Relaxed structures: amorphous Ge18S67.2Te14.8

A learned potential made each cell by melting and quenching, and set its density. DFT then relaxed only the atoms.

A cell of the glass (Ge14S53Te12), relaxed in r2SCAN-D3:
79
Lattice="13.3205 0 0 0 13.3205 0 0 0 13.3205" pbc="T T T"
S 7.003 1.609 0.083
S 1.745 1.126 0.37
S 5.969 7.985 0.393
S 11.606 1.829 0.604
S 8.6 4.817 0.68
Ge 3.912 0.893 0.794
S 0.049 4.862 1.236
S 11.769 13.212 1.216
Ge 4.058 7.351 1.371
S 4.647 12.272 1.658
Te 11.709 6.49 1.967
S 9.912 12.798 2.03
Ge 12.49 3.092 2.262
S 3.429 9.159 2.542
S 4.218 2.121 2.635
S 1.387 8.963 2.566
S 4.326 5.573 2.651
S 8.136 7.589 2.908
Te 10.076 10.285 2.976
Ge 5.205 0.266 3.351
S 0.647 2.023 3.54
S 7.395 0.606 3.689
S 6.445 8.456 3.79
S 11.14 3.813 3.935
S 9.748 7.938 4.109
Ge 5.299 6.605 4.407
S 0.886 8.613 4.534
Te 10.571 0.511 4.584
Te 11.618 11.315 5.049
Ge 12.752 2.888 5.215
S 6.736 5.099 5.22
S 4.799 12.753 5.393
Te 1.827 10.532 5.634
Ge 7.014 12.949 5.635
S 7.856 10.858 5.8
Te 5.104 3.508 6.006
S 3.756 7.034 5.976
S 0.447 4.575 6.23
S 11.873 1.396 6.589
Te 4.234 9.26 6.666
S 2.516 1.661 6.887
S 8.139 7.895 6.886
S 7.77 0.694 7.479
Te 9.498 11.092 7.501
S 9.829 8.586 7.685
Ge 1.482 3.43 7.834
S 6.643 8.266 8.244
Te 1.982 13.016 8.175
S 4.81 3.928 8.37
S 5.62 11.759 8.591
S 6.117 0.398 8.715
S 3.008 4.859 8.673
S 13.193 2.988 9.328
S 1.004 10.07 9.448
Te 7.392 10.46 9.799
S 1.17 8.149 10.137
S 3.029 0.091 10.305
Te 8.765 3.383 10.307
S 4.667 7.511 10.331
S 10.966 10.083 10.47
S 8.078 7.064 11.041
Ge 12.941 10.968 11.004
S 8.266 12.499 11.034
S 12.707 13.173 11.004
S 0.839 3.037 11.133
S 10.67 4.634 11.087
Ge 1.313 0.887 11.493
Ge 2.951 8.186 11.562
Ge 6.054 6.71 11.9
S 3.451 10.297 11.994
S 5.424 4.585 12.152
Te 9.532 10.912 12.26
S 5.259 1.264 12.355
Ge 9.552 6.045 12.393
Ge 7.419 3.647 12.534
S 0.188 10.064 12.962
S 2.451 6.811 13.229
S 11.033 7.499 13.214
S 1.957 11.012 13.28

A cell of the glass (Ge15S55Te12), relaxed in r2SCAN-D3:
82
Lattice="13.4775 0 0 0 13.4775 0 0 0 13.4775" pbc="T T T"
S 7.147 10.328 0.123
Ge 2.938 11.404 0.124
Ge 6.191 12.34 0.116
S 7.833 4.096 0.247
Te 2.827 1.525 0.426
S 10.795 1.894 0.359
Te 10.227 4.199 0.642
S 3.07 7.147 0.802
S 0.712 4.219 0.974
S 1.692 12.964 1.112
Te 3.017 4.803 1.401
S 4.129 10.296 1.74
S 9.987 8.92 1.936
S 6.939 4.62 2.021
S 5.68 13.252 2.089
Te 6.901 7.009 2.19
S 11.084 12.25 2.171
Ge 10.872 0.996 2.375
S 0.466 10.19 2.449
S 9.323 7.158 2.719
Te 13.245 7.968 3.05
S 4.488 11.783 3.059
S 12.815 1.325 3.457
S 9.094 1.51 3.599
Ge 12.344 12.659 3.973
S 3.332 1.358 4.151
S 0.619 11.294 4.19
S 4.203 3.225 4.323
S 12.034 4.852 4.376
Te 2.156 7.426 4.358
S 7.819 11.601 4.649
Ge 9.15 13.365 5.158
S 5.967 3.038 5.356
Te 0.602 4.055 5.376
S 11.135 12.588 5.841
S 11.265 7.915 6.129
Ge 11.023 5.672 6.198
S 1.33 6.194 6.228
Ge 2.933 0.909 6.325
S 8.914 4.914 6.4
Te 8.456 10.082 6.373
S 0.865 0.176 6.65
S 4.538 12.92 6.798
S 8.114 0.792 6.912
S 2.982 2.845 7.427
Ge 5.152 3.357 7.442
S 5.162 5.483 8.133
S 11.681 8.392 8.069
S 11.752 5.007 8.216
S 7.12 11.09 8.198
Ge 9.712 4.013 8.295
Te 9.888 1.446 8.45
S 4.134 12.596 8.796
Ge 0.968 12.971 8.817
S 2.515 11.337 8.921
S 9.851 8.377 9.021
S 6.225 2.266 9.087
Te 0.345 2.823 9.308
S 12.341 12.365 9.314
Te 6.771 9.382 9.836
S 8.749 4.819 10.148
S 1.682 1.072 10.213
Ge 4.653 5.046 10.256
Ge 9.951 6.663 10.543
S 11.733 2.318 10.602
S 4.959 2.85 10.61
S 2.556 5.456 10.916
S 7.83 12.757 10.95
S 12.146 6.545 11.101
S 3.143 9.109 11.239
Te 12.008 0.07 11.385
S 5.647 6.516 11.618
Ge 8.206 10.629 11.645
Ge 3.53 7.08 12.111
S 10.441 10.45 12.081
S 4.445 12.258 12.198
S 8.82 7.286 12.377
S 1.683 9.961 12.408
S 7.741 0.241 12.777
S 0.987 2.757 13.004
S 12.271 7.267 13.058
Ge 10.436 8.539 13.217

A cell of the glass (Ge14S54Te12), relaxed in r2SCAN-D3:
80
Lattice="13.3745 0 0 0 13.3745 0 0 0 13.3745" pbc="T T T"
S 9.056 3.999 0.127
S 3.644 1.521 0.528
S 11.645 1.369 0.665
Ge 1.18 5.934 0.686
Te 6.941 10.216 0.825
Te 7.366 5.6 0.897
Ge 1.126 9.333 0.883
S 13.162 7.6 1.101
S 4.81 2.854 1.558
S 3.258 9.055 1.565
Ge 12.66 3.046 1.712
Te 1.415 12.619 1.659
S 13.339 10.735 2.097
S 2.649 5.577 2.317
S 5.992 1.844 2.894
Te 9.609 1.177 3.002
S 1.016 2.402 2.984
S 11.377 4.004 3.299
S 7.367 5.671 3.266
S 4.405 12.429 3.339
Te 9.012 10.952 3.493
S 12.72 5.548 3.636
S 10.807 12.567 3.574
Ge 1.313 4.477 3.724
Ge 3.425 9.376 3.756
Te 9.037 7.352 3.926
S 5.573 8.929 4.162
S 2.901 11.454 4.399
Te 4.623 1.098 4.752
S 8.235 1.159 5.035
Te 4.54 4.272 4.96
S 2.533 8.021 5.296
S 11.412 9.101 5.26
S 8.18 3.169 5.544
S 9.873 5.886 5.714
S 2.254 4.367 5.751
S 8.326 11.062 5.797
Ge 4.685 7.927 5.946
S 5.513 5.914 6.457
Ge 11.019 7.465 6.746
Ge 10.18 10.268 6.745
S 11.844 2.977 6.95
S 12.985 6.671 7.316
S 8.08 3.217 7.575
S 11.117 12.127 7.571
S 5.295 9.121 7.714
S 1.623 1.301 7.821
S 9.886 8.651 8.256
Ge 10.173 3.295 8.392
S 0.863 11.469 8.474
Ge 13.3 2.575 8.593
S 7.349 13.202 8.846
Te 4.505 4.33 9.008
S 2.276 7.891 9.145
S 12.284 11.428 9.115
S 1.733 13.168 9.225
S 5.374 0.242 9.275
Ge 12.565 5.816 9.321
S 0.872 4.382 9.491
Ge 4.466 8.082 9.523
S 10.447 5.155 9.606
S 10.295 1.472 9.699
S 7.999 11.559 9.838
S 5.617 6.206 10.037
S 12.168 1.881 10.416
S 3.677 3.106 10.92
S 12.6 7.347 10.93
Ge 5.354 1.644 11.059
S 7.347 2.69 11.063
S 4.846 9.58 11.091
Ge 1.374 7.874 11.186
Te 9.104 12.561 11.837
S 1.327 9.918 12.101
S 2.558 6.401 12.364
Te 6.285 8.21 12.55
S 4.915 0.316 12.826
Te 0.098 0.209 12.897
S 8.112 2.282 12.968
S 13.26 4.282 13.346
S 9.166 10.687 13.29

A cell of the glass (Ge15S55Te12), relaxed in r2SCAN-D3:
82
Lattice="13.4775 0 0 0 13.4775 0 0 0 13.4775" pbc="T T T"
Te 1.971 1.243 0.054
S 3.228 5.354 0.103
S 5.087 9.668 0.296
S 5.016 13.248 0.297
S 0.279 2.951 0.419
S 9.502 4.953 0.43
S 2.817 7.322 0.517
Ge 6.343 11.462 0.646
S 10.982 0.467 0.869
Ge 7.321 4.68 0.865
Ge 6.273 8.094 1.355
S 8.358 8.866 1.674
S 9.598 1.476 2.033
S 12.599 9.671 1.963
S 1.904 0.156 2.178
S 5.711 0.436 2.164
S 12.143 12.9 2.174
S 12.018 6.169 2.295
Ge 10.201 4.847 2.533
S 11.24 11.054 2.617
Ge 3.174 7.373 2.767
S 6.51 12.072 2.811
S 7.097 4.209 3.022
S 10.658 2.743 3.252
S 5.379 7.575 3.314
S 2.47 9.365 3.487
Te 2.059 5.27 3.693
Te 3.056 1.513 3.8
S 8.453 5.652 3.78
Ge 0.288 9.192 3.84
Te 12.9 6.625 4.513
S 0.829 2.247 4.776
Te 10.264 7.932 5.066
Te 0.238 12.568 5.493
Te 11.038 13.204 5.533
S 13.297 10.18 5.758
Te 3.92 4.025 6.202
Te 9.176 3.861 6.352
Ge 1.613 2.967 6.735
S 4.414 12.96 6.746
S 6.348 9.989 6.995
S 6.812 6.655 7.39
S 10.454 7.561 7.422
Te 10.288 11.314 7.358
S 0.093 4.367 7.565
Ge 8.904 5.968 7.819
S 1.88 8.137 7.906
S 7.544 13.403 7.948
Ge 5.898 11.89 8.036
S 10.32 2.598 8.081
S 5.019 2.946 8.126
S 1.743 1.324 8.222
Ge 3.961 1.022 8.284
Ge 6.608 8.505 8.635
S 9.122 12.638 9.01
Te 0.09 9.037 9.241
Te 3.33 6.868 9.339
S 0.822 11.355 9.323
Ge 0.107 3.881 9.752
S 8.449 9.044 9.835
Ge 9.421 3.317 9.962
S 9.102 5.519 9.99
S 4.853 11.72 10.027
S 4.942 8.442 10.125
S 4.626 0.28 10.306
S 12.47 2.015 10.377
S 7.489 2.211 10.378
S 12.754 5.871 10.375
S 2.08 3.791 10.794
S 11.242 10.842 11.168
S 0.921 11.744 11.314
S 6.252 3.448 11.415
S 10.975 2.797 11.538
S 7.905 8.102 11.615
S 12.45 12.355 11.787
S 13.065 5.998 12.413
S 11.02 9.379 12.631
Ge 1.289 4.563 12.748
S 8.128 11.657 12.801
Ge 8.814 9.555 13.047
S 6.43 2.883 13.401
S 6.216 6.381 13.42

A cell of the glass (Ge15S55Te12), relaxed in r2SCAN-D3:
82
Lattice="13.4775 0 0 0 13.4775 0 0 0 13.4775" pbc="T T T"
Te 2.155 10.248 0.071
S 7.056 7.515 0.238
Ge 3.367 0.497 0.422
Ge 5.507 5.902 0.443
S 13.292 11.317 0.38
S 5.944 9.248 0.467
S 3.489 2.723 0.573
S 10.996 2.71 0.75
S 6.73 4.099 1.005
S 11.924 0.923 1.212
S 5.021 12.686 1.242
Te 11.896 7.583 1.616
Te 8.127 11.808 1.884
S 1.953 0.06 2.114
S 4.017 6.27 2.057
S 8.267 0.75 2.166
S 2.764 9.92 2.354
Ge 3.457 12.008 2.743
Ge 10.386 0.388 2.781
S 7.134 4.655 2.947
S 10.273 11.661 3.088
S 11.805 5.898 3.395
Ge 5.068 5.186 3.686
S 13.204 9.084 3.766
S 0.456 3.085 3.88
S 4.087 3.221 4.098
Te 9.799 6.82 4.266
S 10.665 1.83 4.446
S 13.475 12.866 4.679
S 4.313 11.921 4.794
Ge 12.796 1.509 4.968
Ge 2.172 3.731 5.127
S 11.81 9.344 5.165
S 7.27 1.281 5.442
S 1.935 5.942 5.35
S 5.477 6.576 5.385
S 9.163 5.02 5.774
S 7.405 12.783 5.942
Te 3.6 0.414 6.022
S 1.702 9.549 6.251
S 9.378 12.629 6.422
Ge 3.718 6.089 6.677
Ge 0.22 12.959 6.909
S 5.92 9.509 7.002
Ge 13.096 9.546 7.032
S 12.977 1.596 7.182
S 2.369 3.082 7.29
S 9.11 8.397 7.268
Te 7.616 2.402 7.627
S 4.17 4.057 7.573
Ge 8.988 6.208 7.664
S 2.274 12.846 7.724
S 12.436 11.478 8.002
S 4.644 10.63 8.117
Ge 2.803 9.336 8.187
S 12.753 7.852 8.432
Te 9.499 0.52 8.461
Ge 7.21 8.437 8.502
S 6.957 6.186 8.648
S 3.454 7.236 8.556
S 10.445 5.587 9.237
Te 7.994 11.524 9.873
S 1.792 10.063 10.036
S 5.9 12.668 10.279
Te 8.761 4.344 10.447
Ge 0 8.712 10.365
S 7.266 9.235 10.53
S 2.12 3.291 10.626
S 10.216 2.445 11.005
S 5.796 2.804 11.027
S 11.799 10.039 11.111
Te 0.923 1.432 11.602
S 2.725 13.381 11.821
S 0.728 7.219 11.854
Te 6.437 0.75 12.038
Ge 3.871 3.506 12.018
Te 12.708 5.365 12.044
S 4.314 5.702 12.054
S 4.593 9.304 12.486
S 9.532 2.076 12.913
S 10.852 6.348 13.219
S 11.873 10.038 13.163

A cell of the glass (Ge14S54Te12), relaxed in r2SCAN-D3:
80
Lattice="13.3745 0 0 0 13.3745 0 0 0 13.3745" pbc="T T T"
S 3.366 5.767 0.229
S 2.88 7.759 0.224
S 4.781 13.048 0.221
Te 1.065 4.365 0.511
S 9.461 4.366 0.503
S 13.086 6.392 1.107
S 11.09 9.641 1.212
S 12.677 2.777 1.364
Te 7.948 11.523 1.641
Ge 11.045 4.076 2.047
S 2.755 3.293 2.1
S 10.315 11.302 2.166
S 6.911 2.206 2.311
S 5.953 8.053 2.316
Ge 3.703 8.151 2.28
Te 6.713 4.743 2.489
S 11.902 6.046 2.715
S 2.059 1.523 2.772
S 2.922 10.07 3.094
S 2.691 6.457 3.404
Te 6.575 10.129 3.498
S 10.13 3.121 3.84
S 13.021 9.291 3.933
Te 5.639 1.358 4.126
S 0.433 4.136 4.798
Te 5.301 4.839 4.825
Ge 1.703 9.254 4.768
Ge 1.257 2.08 4.858
S 9.591 6.17 4.908
S 9.657 8.231 4.98
Ge 11.893 3.031 5.216
S 12.731 0.971 5.32
S 2.463 7.227 5.305
Ge 11.728 8.721 5.641
S 7.031 1.793 5.982
S 2.761 1.572 6.442
S 6.863 3.943 6.386
S 5.034 8.703 6.404
S 1.724 10.543 6.555
S 11.372 10.749 6.55
S 6.681 11.676 6.6
S 12.492 7.001 6.827
Ge 10.604 5.762 6.864
S 11.06 3.621 7.21
Ge 3.767 10.2 7.443
Te 7.087 9.47 7.46
S 4.895 12.179 7.519
Te 3.516 3.546 7.56
S 10.045 10.281 8.079
S 9.271 6.425 8.512
S 1.456 3.986 8.896
S 9.191 0.097 9.131
S 4.979 6.293 9.218
Te 2.796 7.326 9.391
S 0.824 2.222 9.581
S 3.395 9.627 9.587
Ge 10.485 11.745 9.724
S 12.328 8.27 9.837
S 5.524 1.295 10.117
S 12.712 12.003 10.099
Ge 10.7 6.734 10.201
S 8.607 3.422 10.559
S 6.124 11.249 10.824
S 11.92 5.017 10.945
Ge 9.189 1.316 10.986
S 7.66 8.07 11.175
Te 4.329 2.922 11.445
Te 5.913 6.406 11.455
S 9.654 10.709 11.484
Te 2.004 1.622 11.71
S 12.854 8.551 11.794
Ge 6.124 13.289 11.772
Ge 10.363 3.754 11.909
S 9.37 7.222 11.939
S 11.16 1.674 11.961
S 12.749 12.162 12.155
S 5.513 10.182 12.497
Ge 11.583 10.266 12.517
S 8.016 0.566 12.718
S 3.873 11.264 13.011
